Relaxed point defects in Sn3GeTe4 (R3m)

Each is one defect in a periodic cell, named by the atoms that it adds and removes. Nearby atoms may have rearranged, and its site needn't be the most stable one. Unless it was free, the lattice is the bulk crystal's, which may come from another functional.

One interstitial Li atom (Ge6LiSn18Te24, charge +1), relaxed in r2SCAN+rVV10:
49
Lattice="0 -10.1835 -3.7037 0 0 11.111 -13.2288 -2.5459 -3.7037" pbc="T T T"
Te -10.956 -8.809 -5.059
Sn -6.661 -11.418 -3.849
Ge -13.117 -7.538 -3.757
Sn -11.109 -11.438 -3.74
Sn -8.779 -7.445 -3.572
Te -8.929 -10.457 -1.98
Te -4.497 -10.513 -1.99
Te -8.967 -2.856 -1.851
Te -6.594 -6.274 -1.357
Te -10.866 -6.25 -1.39
Te -1.984 -6.256 -1.309
Sn -11.066 -8.903 -0.121
Sn -6.676 -8.935 -0.057
Sn -2.262 -8.945 -0.068
Ge -8.784 -5.016 -0.08
Sn -2.264 -1.212 -0.142
Ge -13.153 -12.604 -0.049
Sn -13.197 -4.909 0.102
Sn -4.38 -4.936 0.088
Te -4.527 -7.916 1.746
Te -0.131 -0.266 1.72
Te -0.12 -7.988 1.807
Te -8.927 -7.943 1.757
Te -6.471 -3.718 2.236
Te -2.159 -3.692 2.255
Te -10.861 -11.312 2.352
Te -10.981 -3.679 2.366
Te -6.646 -11.261 2.499
Ge -4.362 -2.46 3.381
Sn -11.063 -6.332 3.615
Sn -6.703 -6.345 3.588
Sn -2.258 -6.329 3.613
Ge -8.881 -9.97 3.664
Sn -13.153 -9.99 3.847
Sn -8.75 -2.352 3.822
Sn -4.366 -9.925 3.906
Te -8.941 -5.363 5.441
Te -4.519 -5.394 5.436
Te -0.084 -5.347 5.43
Li -4.338 -2.659 6.031
Te -6.408 -8.709 6.078
Te -2.157 -8.696 6.065
Te -1.985 -1.19 6.093
Ge -4.34 -7.426 7.347
Sn -11.075 -3.777 7.343
Sn -2.075 -3.929 7.427
Sn -6.83 -3.811 7.426
Te -4.533 -2.848 9.102
Te -0.026 -2.881 9.236

One interstitial Li atom (Ge6LiSn18Te24, charge -1), loosely relaxed in r2SCAN+rVV10:
49
Lattice="0 -10.1835 -3.7037 0 0 11.111 -13.2288 -2.5459 -3.7037" pbc="T T T"
Te -10.964 -8.835 -4.997
Sn -6.666 -11.383 -3.941
Sn -11.141 -11.519 -3.776
Ge -13.154 -7.556 -3.634
Sn -8.774 -7.475 -3.569
Te -8.969 -10.544 -2.06
Te -4.561 -10.362 -2.126
Te -4.588 -3.039 -2.009
Te -9.043 -2.906 -1.99
Te -10.747 -6.196 -1.408
Te -6.53 -6.34 -1.215
Te -2.008 -6.501 -0.834
Sn -2.266 -1.042 -0.277
Sn -11.055 -8.908 -0.213
Ge -8.739 -4.977 -0.087
Sn -6.727 -9.055 -0.004
Ge -12.994 -12.647 0.077
Sn -13.159 -4.806 0.109
Sn -4.416 -4.927 0.243
Sn -2.257 -9.296 0.292
Te -0.209 -0.05 1.55
Te -8.991 -7.993 1.724
Te -4.618 -8.104 1.79
Te -0.069 -8.1 1.888
Te -2.136 -3.407 2.154
Te -6.42 -3.525 2.306
Te -10.852 -11.188 2.393
Te -10.845 -3.721 2.471
Te -6.491 -11.358 2.608
Sn -2.265 -6.138 3.337
Ge -4.307 -2.226 3.401
Sn -6.806 -6.302 3.479
Sn -11.191 -6.434 3.64
Ge -8.833 -9.996 3.679
Sn -4.283 -9.998 4.031
Sn -8.765 -2.247 3.963
Te -0.105 -5.091 5.007
Te -4.585 -5.336 5.138
Te -9.066 -5.45 5.369
Te -6.282 -8.62 6.037
Te -2.074 -8.467 5.972
Li -4.047 -2.787 6.148
Te -1.768 -1.274 6.264
Ge -4.195 -7.188 7.176
Sn -11.241 -3.694 7.247
Sn -2.029 -4.606 7.281
Sn -6.813 -3.931 7.426
Sn -0.347 -7.007 7.829
Te -0.29 -3.122 9.152

One interstitial Li atom (Ge6LiSn18Te24, atomic moments summing to 0.5 μB), relaxed in r2SCAN+rVV10:
49
Lattice="0 -10.1835 -3.7037 0 0 11.111 -13.2288 -2.5459 -3.7037" pbc="T T T"
Te -10.9 -8.848 -4.951
Sn -6.687 -11.364 -3.962
Sn -11.149 -11.568 -3.763
Ge -13.098 -7.593 -3.62
Sn -8.734 -7.427 -3.546
Te -4.565 -10.366 -2.179
Te -8.972 -10.545 -2.086
Te -4.554 -3.08 -2.061
Te -9.048 -2.903 -1.999
Te -10.775 -6.167 -1.381
Te -6.544 -6.318 -1.212
Te -1.954 -6.484 -0.91
Sn -2.304 -1.018 -0.334
Sn -11.104 -8.877 -0.204
Ge -8.75 -4.95 -0.068
Sn -6.723 -9.046 -0.018
Ge -13.026 -12.641 0.099
Sn -2.278 -9.319 0.239
Sn -4.372 -4.955 0.216
Sn -13.184 -4.869 0.196
Te -0.24 -0.094 1.513
Te -8.993 -7.992 1.68
Te -4.609 -8.087 1.775
Te -0.119 -8.135 1.857
Te -2.109 -3.379 2.155
Te -6.41 -3.54 2.271
Te -10.85 -11.154 2.433
Te -10.868 -3.699 2.494
Te -6.535 -11.323 2.62
Sn -2.28 -6.139 3.346
Ge -4.304 -2.215 3.361
Sn -6.801 -6.298 3.482
Sn -11.177 -6.451 3.63
Ge -8.834 -9.927 3.709
Sn -8.711 -2.272 3.899
Sn -4.295 -9.985 4.021
Te -4.586 -5.293 5.143
Te -0.161 -5.165 5.09
Te -9.047 -5.444 5.363
Te -2.103 -8.394 5.974
Te -6.283 -8.569 6.062
Li -4.162 -2.709 6.06
Te -1.811 -1.313 6.33
Ge -4.234 -7.123 7.212
Sn -11.21 -3.704 7.247
Sn -6.829 -3.923 7.407
Sn -2.083 -4.593 7.472
Sn -0.094 -7.281 7.789
Te -0.224 -3.136 9.19
